Relaxed structures: Pmc21 ScAlN2(100) [wurtzite (11-20)] on F-43m InSb(110)

4 cells of ScAlN2(100) on 4 of InSb(110), with [01-1] along [1-1-2]; the film is strained by +3.9% and −0.6% in the plane and −1.2% along its normal. The learned potential PET-MAD placed the film on the substrate, for up to three pairs of terminations. DFT then relaxed up to 6 Å on each side of the interface, with the rest of the substrate held and the rest of the film rigid, and the same atoms of each slab alone.

The strained slab of Pmc21 ScAlN2(100) [wurtzite (11-20)] alone (48 Al, 96 N and 48 Sc atoms), relaxed in r2SCAN+rVV10:
192
Lattice="4.6157 6.5275 0 -13.847 6.5275 0 0 0 32" pbc="T T F"
Sc -0.135 3.165 6.998
Sc -2.662 5.107 7.011
Sc -7.059 6.431 6.997
Sc 3.109 6.737 7.012
Sc -1.288 8.061 6.997
Sc -9.586 8.373 7.012
Sc -3.815 10.002 7.012
Sc -8.211 11.326 6.997
N -1.929 2.225 7.149
N -8.852 5.491 7.149
N -3.083 7.122 7.149
N -10.007 10.389 7.149
N -6.418 3.538 7.157
N -0.649 5.17 7.157
N -13.341 6.803 7.157
N -7.573 8.436 7.157
Al -3.08 2.429 8.645
N 1.112 2.959 8.591
Al 2.689 4.061 8.646
N -3.641 4.237 8.592
Al -5.527 4.326 8.646
Al -10.003 5.694 8.645
N 2.128 5.869 8.594
Al 0.243 5.957 8.646
N -5.812 6.223 8.59
Al -4.234 7.325 8.645
N -10.564 7.502 8.592
Al -12.45 7.59 8.647
N -0.042 7.855 8.591
N -4.795 9.133 8.592
Al -6.68 9.222 8.646
N -6.965 11.12 8.591
N -2.084 2.261 10.302
Sc -0.117 3.18 10.259
N -6.329 3.684 10.3
Sc -2.709 5.074 10.268
N -0.559 5.316 10.301
N -9.008 5.525 10.302
Sc -7.04 6.444 10.259
Sc 3.061 6.707 10.268
N -13.252 6.948 10.3
N -3.238 7.156 10.301
Sc -1.271 8.076 10.259
Sc -9.632 8.338 10.268
N -7.482 8.58 10.3
Sc -3.863 9.97 10.268
N -10.161 10.42 10.302
Sc -8.194 11.34 10.259
Al -3.117 2.445 11.913
N 1.091 2.996 11.914
Al 2.653 4.077 11.913
N -3.65 4.247 11.914
Al -5.521 4.374 11.914
Al -10.04 5.709 11.913
N 2.119 5.878 11.914
Al 0.249 6.006 11.914
N -5.833 6.26 11.914
Al -4.271 7.34 11.913
N -10.574 7.51 11.914
Al -12.444 7.638 11.914
N -0.063 7.892 11.914
N -4.804 9.142 11.914
Al -6.675 9.27 11.914
N -6.987 11.155 11.914
N -2.094 2.272 13.554
Sc -0.126 3.199 13.556
N -6.344 3.714 13.555
Sc -2.719 5.089 13.554
N -0.574 5.346 13.555
N -9.018 5.536 13.554
Sc -7.05 6.463 13.556
Sc 3.051 6.721 13.554
N -13.267 6.978 13.555
N -3.248 7.168 13.554
Sc -1.28 8.095 13.556
Sc -9.642 8.353 13.554
N -7.497 8.609 13.555
Sc -3.873 9.985 13.554
N -10.172 10.432 13.554
Sc -8.204 11.358 13.556
Al -3.117 2.445 15.195
N 1.091 2.996 15.196
Al 2.653 4.077 15.195
N -3.65 4.247 15.196
Al -5.521 4.374 15.195
Al -10.04 5.709 15.195
N 2.119 5.878 15.196
Al 0.249 6.006 15.195
N -5.833 6.26 15.196
Al -4.271 7.34 15.195
N -10.574 7.51 15.196
Al -12.444 7.638 15.195
N -0.063 7.892 15.196
N -4.804 9.142 15.196
Al -6.675 9.27 15.195
N -6.987 11.155 15.196
N -2.094 2.272 16.835
Sc -0.126 3.199 16.838
N -6.344 3.714 16.837
Sc -2.719 5.089 16.836
N -0.574 5.346 16.837
N -9.018 5.536 16.835
Sc -7.05 6.463 16.838
Sc 3.051 6.721 16.836
N -13.267 6.978 16.837
N -3.248 7.168 16.835
Sc -1.28 8.095 16.838
Sc -9.642 8.353 16.836
N -7.497 8.609 16.837
Sc -3.873 9.985 16.836
N -10.172 10.432 16.835
Sc -8.204 11.358 16.838
Al -3.117 2.445 18.477
N 1.091 2.996 18.477
Al 2.653 4.077 18.477
N -3.65 4.247 18.477
Al -5.521 4.374 18.477
Al -10.04 5.709 18.477
N 2.119 5.878 18.477
Al 0.249 6.006 18.477
N -5.833 6.26 18.477
Al -4.271 7.34 18.477
N -10.574 7.51 18.477
Al -12.444 7.638 18.477
N -0.063 7.892 18.477
N -4.804 9.142 18.477
Al -6.675 9.27 18.477
N -6.987 11.155 18.477
N -2.094 2.272 20.117
Sc -0.126 3.199 20.119
N -6.344 3.714 20.118
Sc -2.719 5.089 20.118
N -0.574 5.346 20.118
N -9.018 5.536 20.117
Sc -7.05 6.463 20.119
Sc 3.051 6.721 20.118
N -13.267 6.978 20.118
N -3.248 7.168 20.117
Sc -1.28 8.095 20.119
Sc -9.642 8.353 20.118
N -7.497 8.609 20.118
Sc -3.873 9.985 20.118
N -10.172 10.432 20.117
Sc -8.204 11.358 20.119
Al -3.128 2.44 21.719
Al 2.641 4.072 21.719
Al -5.514 4.377 21.722
Al -10.052 5.704 21.719
Al 0.255 6.009 21.722
Al -4.282 7.336 21.719
Al -12.438 7.641 21.722
Al -6.668 9.273 21.722
N 1.078 2.99 21.77
N -3.642 4.256 21.778
N 2.128 5.888 21.778
N -5.846 6.254 21.77
N -10.565 7.52 21.778
N -0.076 7.886 21.77
N -4.796 9.152 21.778
N -7 11.149 21.77
N -2.097 2.24 23.351
Sc -0.159 3.189 23.441
N -6.315 3.694 23.367
N -0.546 5.326 23.367
N -9.02 5.504 23.351
Sc -7.083 6.453 23.441
N -13.239 6.958 23.367
N -3.251 7.136 23.351
Sc -1.313 8.085 23.441
N -7.469 8.59 23.367
N -10.174 10.4 23.351
Sc -8.237 11.349 23.441
Sc -2.679 5.084 23.454
Sc 3.091 6.716 23.454
Sc -9.603 8.348 23.454
Sc -3.833 9.979 23.454
Al -3.347 2.459 24.707
Al 2.423 4.091 24.707
Al -5.325 4.524 24.716
Al -10.27 5.723 24.707
Al 0.444 6.156 24.716
Al -4.501 7.355 24.707
Al -12.249 7.788 24.716
Al -6.479 9.42 24.716
N 1.076 2.946 25.001
N -3.599 4.194 25.029
N 2.171 5.826 25.029
N -5.847 6.21 25.001
N -10.522 7.458 25.029
N -0.078 7.842 25.001
N -4.753 9.09 25.029
N -7.001 11.105 25.001

The interface (48 Al, 40 In, 96 N, 40 Sb and 48 Sc atoms), relaxed in r2SCAN+rVV10:
272
Lattice="4.6157 6.5275 0 -13.847 6.5275 0 0 0 56" pbc="T T F"
Sb -9.231 5.098 7.438
Sb -4.616 5.098 7.438
Sb 0 5.098 7.438
Sb -9.231 11.625 7.438
In -6.927 3.734 8.255
In -2.311 3.734 8.255
In 2.305 3.734 8.255
In -6.927 10.262 8.255
In -9.225 6.472 9.939
In -4.609 6.472 9.939
In 0.006 6.472 9.939
In -9.225 13 9.939
Sb -2.302 1.583 10.033
Sb -11.533 8.11 10.033
Sb -6.917 8.11 10.033
Sb -2.302 8.11 10.033
In -6.923 3.264 12.308
In -2.308 3.264 12.308
In 2.308 3.264 12.308
Sb -9.231 4.896 12.308
Sb -4.616 4.896 12.308
Sb 0 4.896 12.308
In -6.924 9.791 12.308
Sb -9.231 11.423 12.308
In 0 0 14.615
Sb -2.308 1.632 14.615
In -9.231 6.527 14.615
In -4.616 6.527 14.615
In 0 6.527 14.615
Sb -11.539 8.159 14.615
Sb -6.924 8.159 14.615
Sb -2.308 8.159 14.615
In -6.923 3.264 16.923
In -2.308 3.264 16.923
In 2.308 3.264 16.923
Sb -9.231 4.896 16.923
Sb -4.616 4.896 16.923
Sb 0 4.896 16.923
In -6.924 9.791 16.923
Sb -9.231 11.423 16.923
In 0 0 19.231
Sb -2.308 1.632 19.231
In -9.231 6.527 19.231
In -4.616 6.527 19.231
In 0 6.527 19.231
Sb -11.539 8.159 19.231
Sb -6.924 8.159 19.231
Sb -2.308 8.159 19.231
In -6.923 3.264 21.539
In -2.308 3.264 21.539
In 2.308 3.264 21.539
Sb -9.231 4.896 21.539
Sb -4.616 4.896 21.539
Sb 0 4.896 21.539
In -6.924 9.791 21.539
Sb -9.231 11.423 21.539
In 0 0 23.847
Sb -2.308 1.632 23.847
In -9.231 6.527 23.847
In -4.616 6.527 23.847
In 0 6.527 23.847
Sb -11.539 8.159 23.847
Sb -6.924 8.159 23.847
Sb -2.308 8.159 23.847
In -2.348 3.436 26.048
In -6.792 9.999 26.031
Sb 0.053 4.793 26.053
Sb -9.32 11.301 26.117
Sb -4.678 4.942 26.17
In -11.589 9.657 26.174
In -2.271 9.736 26.172
Sb -9.054 5.021 26.265
Sb -2.861 1.509 28.135
Sb -11.786 7.709 28.13
In -4.463 6.876 28.201
In -9.029 7.154 28.245
Sb -1.816 7.839 28.196
In 4.14 6.566 28.253
Sb -6.625 8.611 28.434
In -0.14 5.597 28.724
N -3.037 1.639 30.341
N -2.05 4.577 30.42
N 3.665 6.114 30.379
N -4.292 6.573 30.465
N -9.134 7.631 30.496
N -10.289 4.961 30.576
Al 1.78 6.26 30.571
Al -2.887 7.857 30.628
Al -10.95 8.049 30.641
Al -1.715 2.847 30.726
N -3.486 9.57 30.683
Al -5.282 9.717 30.676
N -11.223 9.854 30.672
Al -3.786 4.872 30.79
Al -9.864 10.934 30.86
Al -8.826 5.906 30.97
Sc -1.139 5.521 32.048
Sc 0.245 8.422 31.999
Sc -8.156 8.65 32.044
Sc -0.059 0.562 32.051
Sc -6.966 3.761 32.121
N -4.748 4.008 32.119
Sc -5.581 6.831 32.081
N -0.598 2.593 32.157
Sc 1.365 3.535 32.157
N 0.979 5.725 32.205
N -7.489 5.848 32.239
N -11.825 7.346 32.212
N -1.722 7.583 32.151
N -6.058 8.898 32.237
N -8.67 10.727 32.217
Sc -6.798 11.729 32.17
N -3.191 1.755 33.723
N -2.101 4.657 33.717
N 3.651 6.269 33.74
N -4.335 6.608 33.736
Al -1.616 2.827 33.795
Al -3.988 4.734 33.788
N -10.098 4.995 33.779
Al -8.541 6.072 33.845
Al 1.776 6.399 33.806
Al -2.773 7.709 33.798
N -9.065 7.885 33.759
Al -10.937 8.013 33.805
N -3.299 9.51 33.808
Al -5.171 9.634 33.794
N -11.249 9.894 33.809
Al -9.696 10.966 33.829
Sc -0.045 0.56 35.416
N -0.575 2.639 35.415
Sc 1.393 3.565 35.417
Sc -6.969 3.824 35.416
N -4.824 4.08 35.416
Sc -1.199 5.456 35.416
N 0.946 5.712 35.416
N -7.498 5.902 35.415
Sc -5.53 6.829 35.417
N -11.747 7.344 35.416
N -1.728 7.534 35.415
Sc 0.24 8.461 35.417
Sc -8.123 8.719 35.416
N -5.978 8.976 35.416
N -8.652 10.798 35.415
Sc -6.684 11.725 35.417
N -3.159 1.73 37.057
Al -1.597 2.811 37.056
N -2.13 4.613 37.057
Al -4.001 4.74 37.057
N -10.083 4.994 37.057
Al -8.521 6.075 37.056
N 3.639 6.245 37.057
Al 1.769 6.372 37.057
N -4.313 6.626 37.057
Al -2.751 7.707 37.056
N -9.054 7.877 37.057
Al -10.924 8.004 37.057
N -3.284 9.508 37.057
Al -5.155 9.636 37.057
N -11.236 9.89 37.057
Al -9.674 10.971 37.056
Sc -0.045 0.56 38.697
N -0.575 2.639 38.697
Sc 1.393 3.565 38.699
Sc -6.969 3.824 38.697
N -4.824 4.08 38.698
Sc -1.199 5.456 38.697
N 0.946 5.712 38.698
N -7.498 5.902 38.697
Sc -5.53 6.829 38.699
N -11.747 7.344 38.698
N -1.728 7.534 38.697
Sc 0.24 8.461 38.699
Sc -8.123 8.719 38.697
N -5.978 8.976 38.698
N -8.652 10.798 38.697
Sc -6.684 11.725 38.699
N -3.159 1.73 40.339
Al -1.597 2.811 40.338
N -2.13 4.613 40.339
Al -4.001 4.74 40.339
N -10.083 4.994 40.339
Al -8.521 6.075 40.338
N 3.639 6.245 40.339
Al 1.769 6.372 40.339
N -4.313 6.626 40.339
Al -2.751 7.707 40.338
N -9.054 7.877 40.339
Al -10.924 8.004 40.339
N -3.284 9.508 40.339
Al -5.155 9.636 40.339
N -11.236 9.89 40.339
Al -9.674 10.971 40.338
Sc -0.045 0.56 41.979
N -0.575 2.639 41.979
Sc 1.393 3.565 41.981
Sc -6.969 3.824 41.979
N -4.824 4.08 41.98
Sc -1.199 5.456 41.979
N 0.946 5.712 41.98
N -7.498 5.902 41.979
Sc -5.53 6.829 41.981
N -11.747 7.344 41.98
N -1.728 7.534 41.979
Sc 0.24 8.461 41.981
Sc -8.123 8.719 41.979
N -5.978 8.976 41.98
N -8.652 10.798 41.979
Sc -6.684 11.725 41.981
N -3.159 1.73 43.621
Al -1.597 2.811 43.62
N -2.13 4.613 43.621
Al -4.001 4.74 43.621
N -10.083 4.994 43.621
Al -8.521 6.075 43.62
N 3.639 6.245 43.621
Al 1.769 6.372 43.621
N -4.313 6.626 43.621
Al -2.751 7.707 43.62
N -9.054 7.877 43.621
Al -10.924 8.004 43.621
N -3.284 9.508 43.621
Al -5.155 9.636 43.621
N -11.236 9.89 43.621
Al -9.674 10.971 43.62
N -0.565 2.634 45.229
N -4.81 4.058 45.232
N 0.959 5.69 45.232
N -7.488 5.898 45.229
N -11.734 7.321 45.232
N -1.719 7.53 45.229
N -5.964 8.953 45.232
N -8.642 10.794 45.229
Sc -0.037 0.551 45.259
Sc 1.404 3.554 45.271
Sc -6.96 3.815 45.259
Sc -1.191 5.447 45.259
Sc -5.52 6.818 45.271
Sc 0.25 8.45 45.271
Sc -8.114 8.71 45.259
Sc -6.674 11.713 45.271
Al -1.551 2.792 46.899
N -2.118 4.604 46.946
Al -4.01 4.681 46.899
Al -8.475 6.055 46.899
N 3.652 6.236 46.946
Al 1.76 6.313 46.899
Al -2.705 7.687 46.899
Al -10.934 7.945 46.899
N -9.041 7.868 46.946
N -3.272 9.5 46.946
Al -5.164 9.577 46.899
Al -9.629 10.951 46.899
N -3.139 1.692 46.951
N -10.063 4.956 46.951
N -4.293 6.588 46.951
N -11.217 9.852 46.951
N -0.417 2.599 48.402
N -4.893 3.913 48.397
N 0.877 5.545 48.397
N -7.34 5.863 48.402
N -11.816 7.177 48.397
N -1.571 7.495 48.402
N -6.047 8.809 48.397
N -8.494 10.759 48.402
Sc 0.016 0.571 48.545
Sc -6.907 3.834 48.545
Sc -1.138 5.466 48.545
Sc -8.061 8.73 48.545
Sc 1.387 3.523 48.562
Sc -5.537 6.787 48.562
Sc 0.233 8.419 48.562
Sc -6.691 11.683 48.562

The strained slab of Pmc21 ScAlN2(100) [wurtzite (11-20)] alone (48 Al, 96 N and 48 Sc atoms), relaxed in r2SCAN+rVV10:
192
Lattice="4.6157 6.5275 0 -13.847 6.5275 0 0 0 32" pbc="T T F"
N -3.175 1.669 7.001
N -2.084 4.549 6.971
N -10.098 4.933 7.001
N 3.686 6.18 6.971
N -4.329 6.564 7.001
N -9.008 7.812 6.971
N -3.238 9.444 6.971
N -11.252 9.828 7.001
Al -1.822 2.812 7.275
Al -3.815 4.872 7.263
Al -8.746 6.075 7.275
Al 1.954 6.504 7.263
Al -2.976 7.707 7.275
Al -10.739 8.136 7.263
Al -4.969 9.768 7.263
Al -9.9 10.971 7.275
Sc -0.003 0.537 8.543
Sc -6.926 3.8 8.543
Sc -1.156 5.432 8.543
Sc -8.08 8.696 8.543
N -0.58 2.59 8.647
Sc 1.355 3.534 8.558
N -4.796 4.043 8.633
N 0.974 5.674 8.633
N -7.503 5.854 8.647
Sc -5.568 6.798 8.558
N -11.72 7.306 8.633
N -1.734 7.486 8.647
Sc 0.201 8.43 8.558
N -5.95 8.938 8.633
N -8.657 10.749 8.647
Sc -6.722 11.694 8.558
N -3.178 1.718 10.238
N -2.12 4.617 10.229
N -10.102 4.981 10.238
N 3.65 6.249 10.229
N -4.332 6.613 10.238
N -9.043 7.881 10.229
N -3.274 9.513 10.229
N -11.256 9.877 10.238
Al -1.613 2.796 10.276
Al -3.993 4.735 10.273
Al -8.536 6.06 10.276
Al 1.776 6.367 10.273
Al -2.767 7.692 10.276
Al -10.917 7.999 10.273
Al -5.147 9.631 10.273
Al -9.69 10.956 10.276
Sc -0.046 0.544 11.882
N -0.575 2.622 11.882
Sc 1.393 3.549 11.884
Sc -6.969 3.808 11.882
N -4.824 4.064 11.883
Sc -1.2 5.439 11.882
N 0.946 5.696 11.883
N -7.498 5.886 11.882
Sc -5.53 6.813 11.884
N -11.748 7.327 11.883
N -1.729 7.518 11.882
Sc 0.239 8.445 11.884
Sc -8.123 8.703 11.882
N -5.978 8.959 11.883
N -8.652 10.782 11.882
Sc -6.684 11.709 11.884
N -3.159 1.714 13.524
Al -1.597 2.795 13.523
N -2.131 4.597 13.524
Al -4.001 4.724 13.524
N -10.083 4.978 13.524
Al -8.521 6.059 13.523
N 3.639 6.229 13.524
Al 1.768 6.356 13.524
N -4.313 6.61 13.524
Al -2.751 7.691 13.523
N -9.054 7.86 13.524
Al -10.925 7.988 13.524
N -3.285 9.492 13.524
Al -5.155 9.62 13.524
N -11.237 9.873 13.524
Al -9.675 10.954 13.523
Sc -0.046 0.544 15.164
N -0.575 2.622 15.164
Sc 1.393 3.549 15.166
Sc -6.969 3.808 15.164
N -4.824 4.064 15.165
Sc -1.2 5.439 15.164
N 0.946 5.696 15.165
N -7.498 5.886 15.164
Sc -5.53 6.813 15.166
N -11.748 7.327 15.165
N -1.729 7.518 15.164
Sc 0.239 8.445 15.166
Sc -8.123 8.703 15.164
N -5.978 8.959 15.165
N -8.652 10.782 15.164
Sc -6.684 11.709 15.166
N -3.159 1.714 16.805
Al -1.597 2.795 16.805
N -2.131 4.597 16.805
Al -4.001 4.724 16.805
N -10.083 4.978 16.805
Al -8.521 6.059 16.805
N 3.639 6.229 16.805
Al 1.768 6.356 16.805
N -4.313 6.61 16.805
Al -2.751 7.691 16.805
N -9.054 7.86 16.805
Al -10.925 7.988 16.805
N -3.285 9.492 16.805
Al -5.155 9.62 16.805
N -11.237 9.873 16.805
Al -9.675 10.954 16.805
Sc -0.046 0.544 18.446
N -0.575 2.622 18.445
Sc 1.393 3.549 18.448
Sc -6.969 3.808 18.446
N -4.824 4.064 18.446
Sc -1.2 5.439 18.446
N 0.946 5.696 18.446
N -7.498 5.886 18.445
Sc -5.53 6.813 18.448
N -11.748 7.327 18.446
N -1.729 7.518 18.445
Sc 0.239 8.445 18.448
Sc -8.123 8.703 18.446
N -5.978 8.959 18.446
N -8.652 10.782 18.445
Sc -6.684 11.709 18.448
N -3.159 1.714 20.087
Al -1.597 2.795 20.086
N -2.131 4.597 20.087
Al -4.001 4.724 20.087
N -10.083 4.978 20.087
Al -8.521 6.059 20.086
N 3.639 6.229 20.087
Al 1.768 6.356 20.087
N -4.313 6.61 20.087
Al -2.751 7.691 20.086
N -9.054 7.86 20.087
Al -10.925 7.988 20.087
N -3.285 9.492 20.087
Al -5.155 9.62 20.087
N -11.237 9.873 20.087
Al -9.675 10.954 20.086
Sc -0.037 0.535 21.725
N -0.565 2.618 21.696
Sc 1.403 3.538 21.738
Sc -6.961 3.798 21.725
N -4.811 4.042 21.699
Sc -1.191 5.43 21.725
N 0.959 5.673 21.699
N -7.489 5.882 21.696
Sc -5.52 6.801 21.738
N -11.734 7.305 21.699
N -1.719 7.514 21.696
Sc 0.249 8.433 21.738
Sc -8.115 8.694 21.725
N -5.965 8.937 21.699
N -8.643 10.777 21.696
Sc -6.674 11.697 21.738
N -3.14 1.676 23.418
Al -1.552 2.775 23.366
N -2.118 4.588 23.412
Al -4.011 4.665 23.366
N -10.063 4.94 23.418
Al -8.475 6.039 23.366
N 3.651 6.22 23.412
Al 1.759 6.297 23.366
N -4.294 6.572 23.418
Al -2.706 7.671 23.366
Al -10.934 7.929 23.366
N -9.042 7.852 23.412
N -3.272 9.484 23.412
Al -5.164 9.561 23.366
N -11.217 9.836 23.418
Al -9.629 10.935 23.366
N -0.417 2.583 24.868
N -4.893 3.897 24.864
N 0.876 5.529 24.864
N -7.341 5.847 24.868
N -11.817 7.161 24.864
N -1.571 7.479 24.868
N -6.047 8.793 24.864
N -8.495 10.743 24.868
Sc 0.016 0.554 25.011
Sc 1.386 3.507 25.029
Sc -6.908 3.818 25.011
Sc -1.138 5.45 25.011
Sc -5.537 6.771 25.029
Sc 0.232 8.403 25.029
Sc -8.062 8.714 25.011
Sc -6.691 11.667 25.029
